Relaxed surfaces of Tb2PtSn (P21/m)

Miller indices refer to the conventional cell with roughly a = 6.1 Å, b = 4.4 Å, c = 8.2 Å, beta = 111.4°. A slab's termination, or an adsorbate's site, needn't be the most stable one. Unless it was free, the lattice is the bulk crystal's, which may come from another functional.

A (010) slab with H added as an adsorbate (1 H, 4 Pt, 4 Sn and 8 Tb atoms), relaxed in RPBE with the first 8 atoms held:
17
Lattice="6.1773 0 0 -3.0431 7.7509 0 0 0 21.9737" pbc="T T F"
Sn 1.323 1.571 6.228
Tb 4.389 0.672 6.645
Tb 3.103 4.267 6.553
Pt -0.33 5.402 6.648
Pt 3.193 2.296 8.563
Tb -0.125 3.402 8.579
Tb -1.388 7.033 8.621
Sn 1.74 6.103 8.707
Tb 4.493 0.671 10.835
Sn 1.401 1.648 10.763
Tb 3.25 4.367 10.868
Pt -0.104 5.455 10.918
Pt 3.203 2.267 12.837
Tb -1.275 7.109 12.844
Tb 0.09 3.5 12.91
Sn 1.798 6.155 13.242
H 4.313 2.64 14.006

A (010) slab with H added as an adsorbate (1 H, 4 Pt, 4 Sn and 8 Tb atoms), relaxed in RPBE with the first 8 atoms held:
17
Lattice="6.1773 0 0 -3.0431 7.7509 0 0 0 21.9737" pbc="T T F"
Sn 1.323 1.571 6.228
Tb 4.389 0.672 6.645
Tb 3.103 4.267 6.553
Pt -0.33 5.402 6.648
Pt 3.193 2.296 8.563
Tb -0.125 3.402 8.579
Tb -1.388 7.033 8.621
Sn 1.74 6.103 8.707
Tb 4.518 0.743 10.839
Sn 1.373 1.658 10.825
Tb 3.275 4.33 10.868
Pt -0.046 5.428 10.879
Pt 3.38 2.311 12.795
Tb -1.187 6.954 12.96
Tb -0.091 3.618 13.076
Sn 1.888 6.202 13.092
H -0.997 5.206 14.21

A (010) slab with CO added as an adsorbate (1 C, 1 O, 4 Pt, 4 Sn and 8 Tb atoms), relaxed in RPBE with the first 8 atoms held:
18
Lattice="6.1773 0 0 -3.0431 7.7509 0 0 0 21.9737" pbc="T T F"
Sn 1.323 1.571 6.228
Tb 4.389 0.672 6.645
Tb 3.103 4.267 6.553
Pt -0.33 5.402 6.648
Pt 3.193 2.296 8.563
Tb -0.125 3.402 8.579
Tb -1.388 7.033 8.621
Sn 1.74 6.103 8.707
Tb 4.395 0.69 10.91
Sn 1.295 1.492 10.878
Tb 3.221 4.386 10.857
Pt 0.095 5.518 10.909
Pt 2.976 2.499 12.871
Tb -0.018 3.534 12.992
Tb -1.381 6.715 13.015
C 3.734 4.408 13.253
Sn 1.744 6.157 13.281
O -1.576 4.71 14.251

A (010) slab with CO added as an adsorbate (1 C, 1 O, 4 Pt, 4 Sn and 8 Tb atoms), relaxed in RPBE with the first 8 atoms held:
18
Lattice="6.1773 0 0 -3.0431 7.7509 0 0 0 21.9737" pbc="T T F"
Sn 1.323 1.571 6.228
Tb 4.389 0.672 6.645
Tb 3.103 4.267 6.553
Pt -0.33 5.402 6.648
Pt 3.193 2.296 8.563
Tb -0.125 3.402 8.579
Tb -1.388 7.033 8.621
Sn 1.74 6.103 8.707
Sn 1.471 1.729 10.68
Tb 4.632 0.611 10.821
Tb 3.256 4.381 10.969
Pt -0.197 5.486 10.983
Pt 3.394 2.017 12.817
Tb 0.127 3.321 12.992
Tb -1.696 7.415 12.98
C 5.267 0.983 13.134
Sn 1.44 6.24 13.305
O -0.043 1.266 14.133

A (010) slab with CO added as an adsorbate (1 C, 1 O, 4 Pt, 4 Sn and 8 Tb atoms), relaxed in RPBE with the first 8 atoms held:
18
Lattice="6.1773 0 0 -3.0431 7.7509 0 0 0 21.9737" pbc="T T F"
Sn 1.323 1.571 6.228
Tb 4.389 0.672 6.645
Tb 3.103 4.267 6.553
Pt -0.33 5.402 6.648
Pt 3.193 2.296 8.563
Tb -0.125 3.402 8.579
Tb -1.388 7.033 8.621
Sn 1.74 6.103 8.707
Tb 4.477 0.721 10.822
Sn 1.369 1.662 10.774
Tb 3.308 4.323 10.865
Pt -0.089 5.427 10.928
Pt 3.039 2.217 12.946
Tb -1.256 7.093 12.886
Tb 0.11 3.448 13.105
Sn 1.806 6.166 13.171
C 3.965 2.651 14.553
O 4.966 3.081 15.104

A (010) slab with CO added as an adsorbate (1 C, 1 O, 4 Pt, 4 Sn and 8 Tb atoms), relaxed in RPBE with the first 8 atoms held:
18
Lattice="6.1773 0 0 -3.0431 7.7509 0 0 0 21.9737" pbc="T T F"
Sn 1.323 1.571 6.228
Tb 4.389 0.672 6.645
Tb 3.103 4.267 6.553
Pt -0.33 5.402 6.648
Pt 3.193 2.296 8.563
Tb -0.125 3.402 8.579
Tb -1.388 7.033 8.621
Sn 1.74 6.103 8.707
Sn 1.401 1.655 10.764
Tb 4.489 0.743 10.859
Tb 3.293 4.314 10.865
Pt -0.087 5.414 10.926
Tb -1.25 7.092 12.889
Pt 3.023 2.218 13.045
Tb 0.011 3.434 12.97
Sn 1.818 6.104 13.204
C 2.966 2.08 14.96
O 3.125 2.064 16.119

A (010) slab (4 Pt, 4 Sn and 8 Tb atoms), relaxed in RPBE with the first 8 atoms held:
16
Lattice="6.1773 0 0 -3.0431 7.7509 0 0 0 21.9737" pbc="T T F"
Sn 1.323 1.571 6.228
Tb 4.389 0.672 6.645
Tb 3.103 4.267 6.553
Pt -0.33 5.402 6.648
Pt 3.193 2.296 8.563
Tb -0.125 3.402 8.579
Tb -1.388 7.033 8.621
Sn 1.74 6.103 8.707
Sn 1.392 1.642 10.766
Tb 4.521 0.721 10.852
Tb 3.262 4.342 10.893
Pt -0.06 5.45 10.914
Pt 3.466 2.352 12.828
Tb -1.255 7.076 12.83
Tb 0.039 3.482 12.924
Sn 1.812 6.183 13.239
